Relaxed crystal structures

Rb2TiTeO6 (R3), relaxed in r2SCANh:
{"group": "R3", "cell": {"a": 5.335, "c": 19.224}, "sites": [["Rb", "3a", 0, 0, 0], ["Rb", "3a", 0, 0, 0.2757], ["Ti", "3a", 0, 0, 0.4733], ["Te", "3a", 0, 0, 0.8012], ["O", "9b", 0.0812, 0.336, 0.412], ["O", "9b", 0.0805, 0.7375, 0.5274]]}

Mg2TiGeO6 (R3), relaxed in r2SCANh:
{"group": "R3", "cell": {"a": 4.992, "c": 13.731}, "sites": [["Mg", "3a", 0, 0, 0.358], ["Mg", "3a", 0, 0, 0.6447], ["Ti", "3a", 0, 0, 0.1499], ["Ge", "3a", 0, 0, 0.8537], ["O", "9b", 0.3223, 0.0301, 0.2494], ["O", "9b", 0.6944, 0.9854, 0.7594]]}

MgTi(BO3)2 (R-3), relaxed in r2SCANh:
{"group": "R-3", "cell": {"a": 4.636, "c": 14.552}, "sites": [["Mg", "3a", 0, 0, 0], ["Ti", "3b", 0, 0, 0.5], ["B", "6c", 0, 0, 0.2461], ["O", "18f", 0.2869, 0.9821, 0.2464]]}

Mg2HfTiO6 (R3), relaxed in r2SCANh:
{"group": "R3", "cell": {"a": 5.171, "c": 13.93}, "sites": [["Mg", "3a", 0, 0, 0.357], ["Mg", "3a", 0, 0, 0.6473], ["Ti", "3a", 0, 0, 0.1484], ["Hf", "3a", 0, 0, 0.8611], ["O", "9b", 0.2939, -0.0028, 0.2507], ["O", "9b", 0.6767, 0.9715, 0.7556]]}

Ca2HfTiO6 (R3), relaxed in r2SCANh:
{"group": "R3", "cell": {"a": 5.403, "c": 15.091}, "sites": [["Ca", "3a", 0, 0, 0.361], ["Ca", "3a", 0, 0, 0.6369], ["Ti", "3a", 0, 0, 0.1499], ["Hf", "3a", 0, 0, 0.8494], ["O", "9b", 0.3045, 0.0316, 0.2409], ["O", "9b", 0.6686, 0.9403, 0.7569]]}

Ca2TiSiO6 (Fm-3m), relaxed in r2SCANh:
{"group": "Fm-3m", "cell": {"a": 7.393}, "sites": [["Ca", "8c", 0.25, 0.25, 0.25], ["Ti", "4a", 0, 0, 0], ["Si", "4b", 0.5, 0.5, 0.5], ["O", "24e", 0.2604, 0, 0]]}

Ca2ZrTiO6 (R3), relaxed in r2SCANh:
{"group": "R3", "cell": {"a": 5.423, "c": 15.062}, "sites": [["Ca", "3a", 0, 0, 0.361], ["Ca", "3a", 0, 0, 0.6374], ["Ti", "3a", 0, 0, 0.1488], ["Zr", "3a", 0, 0, 0.8507], ["O", "9b", 0.3023, 0.0283, 0.2406], ["O", "9b", 0.6672, 0.9393, 0.7561]]}

Mg2ZrTiO6 (R3), relaxed in r2SCANh:
{"group": "R3", "cell": {"a": 5.187, "c": 13.902}, "sites": [["Mg", "3a", 0, 0, 0.357], ["Mg", "3a", 0, 0, 0.648], ["Ti", "3a", 0, 0, 0.1472], ["Zr", "3a", 0, 0, 0.8631], ["O", "9b", 0.2907, 0.9932, 0.2499], ["O", "9b", 0.6755, 0.9702, 0.7545]]}

Ca2TiSnO6 (R3), relaxed in r2SCANh:
{"group": "R3", "cell": {"a": 5.391, "c": 15.088}, "sites": [["Ca", "3a", 0, 0, 0.361], ["Ca", "3a", 0, 0, 0.6354], ["Ti", "3a", 0, 0, 0.1507], ["Sn", "3a", 0, 0, 0.8464], ["O", "9b", 0.3051, 0.0337, 0.2404], ["O", "9b", 0.6712, 0.9439, 0.7573]]}

Li2TiTeO6 (R3), relaxed in r2SCANh:
{"group": "R3", "cell": {"a": 5.03, "c": 13.336}, "sites": [["Li", "3a", 0, 0, 0.285], ["Li", "3a", 0, 0, 0.7945], ["Ti", "3a", 0, 0, 0.0073], ["Te", "3a", 0, 0, 0.5033], ["O", "9b", 0.0514, 0.3467, 0.0799], ["O", "9b", 0.6603, 0.9536, 0.5775]]}
